Relaxed structures: R-3m Sb2Te2Se(0001) on P42/mnm SnO2(101)

7 cells of Sb2Te2Se(0001) on 4 of SnO2(101), with [1-540] along [1-2-1]; the film is strained by +3.2% and −1.2% in the plane and −0.7% along its normal. The learned potential PET-MAD placed the film on the substrate, for up to three pairs of terminations. DFT then relaxed up to 6 Å on each side of the interface, with the rest of the substrate held and the rest of the film rigid, and the same atoms of each slab alone.

The strained slab of R-3m Sb2Te2Se(0001) alone (42 Sb, 21 Se and 42 Te atoms), relaxed in r2SCAN+rVV10:
105
Lattice="9.5039 5.7317 0 -9.5039 5.7317 0 0 0 40.32" pbc="T T F"
Te -0.73 1.916 6.599
Te 3.34 2.735 6.598
Te -3.448 5.191 6.598
Te 0.623 6.009 6.6
Te 4.698 6.828 6.597
Te -2.09 9.287 6.6
Te 1.982 10.104 6.598
Sb 1.553 1.07 8.306
Sb -5.237 3.526 8.304
Sb -1.164 4.346 8.305
Sb 2.908 5.165 8.303
Sb 6.982 5.984 8.304
Sb -3.88 7.621 8.303
Sb 0.193 8.439 8.305
Se -2.953 2.678 10.084
Se 1.12 3.496 10.083
Se 5.192 4.315 10.083
Se -5.668 5.951 10.085
Se -1.597 6.77 10.083
Se 2.477 7.59 10.085
Se -0.238 10.864 10.084
Sb -0.663 1.805 11.857
Sb 3.41 2.624 11.857
Sb -3.378 5.08 11.857
Sb 0.695 5.899 11.857
Sb 4.768 6.718 11.857
Sb -2.021 9.174 11.857
Sb 2.053 9.993 11.857
Te -5.178 3.425 13.576
Te -1.105 4.244 13.576
Te 2.968 5.063 13.576
Te 7.042 5.882 13.576
Te -7.893 6.7 13.576
Te -3.82 7.519 13.576
Te 0.253 8.338 13.576
Te -2.953 2.67 16.675
Te 1.12 3.489 16.675
Te 5.193 4.308 16.675
Te -5.668 5.945 16.675
Te -1.595 6.764 16.675
Te 2.478 7.583 16.675
Te -0.238 10.858 16.675
Sb -0.677 1.836 18.391
Sb 3.397 2.655 18.391
Sb -3.392 5.112 18.391
Sb 0.681 5.93 18.391
Sb 4.754 6.749 18.391
Sb -2.034 9.206 18.391
Sb 2.039 10.024 18.391
Se 1.592 0.998 20.157
Se -5.196 3.455 20.157
Se -1.123 4.274 20.157
Se 2.95 5.092 20.157
Se 7.023 5.911 20.157
Se -3.838 7.549 20.157
Se 0.235 8.367 20.157
Sb -2.926 2.624 21.924
Sb 1.147 3.443 21.924
Sb 5.221 4.261 21.924
Sb -5.641 5.899 21.924
Sb -1.568 6.718 21.924
Sb 2.505 7.537 21.924
Sb -0.21 10.812 21.924
Te -0.652 1.788 23.643
Te 3.421 2.606 23.643
Te -3.367 5.063 23.643
Te 0.706 5.882 23.643
Te 4.779 6.7 23.643
Te -2.01 9.157 23.643
Te 2.063 9.976 23.643
Te 1.573 1.032 26.742
Te -5.216 3.489 26.742
Te -1.143 4.308 26.742
Te 2.93 5.126 26.742
Te 7.003 5.945 26.742
Te -3.858 7.583 26.742
Te 0.215 8.402 26.742
Sb -2.939 2.655 28.457
Sb 1.134 3.474 28.457
Sb 5.207 4.293 28.457
Sb -5.655 5.93 28.457
Sb -1.582 6.749 28.457
Sb 2.492 7.568 28.457
Sb -0.224 10.843 28.457
Se -0.645 1.783 30.232
Se 3.428 2.602 30.232
Se -3.36 5.058 30.232
Se 0.713 5.877 30.232
Se 4.786 6.696 30.232
Se -2.003 9.152 30.232
Se 2.07 9.971 30.232
Sb -5.154 3.393 32.017
Sb -1.081 4.212 32.017
Sb 2.992 5.031 32.017
Sb 7.065 5.85 32.017
Sb -7.869 6.668 32.017
Sb -3.796 7.487 32.017
Sb 0.277 8.306 32.017
Te -2.872 2.548 33.723
Te 1.201 3.367 33.723
Te 5.274 4.185 33.723
Te -5.587 5.823 33.723
Te -1.514 6.642 33.723
Te 2.559 7.461 33.723
Te -0.156 10.736 33.723
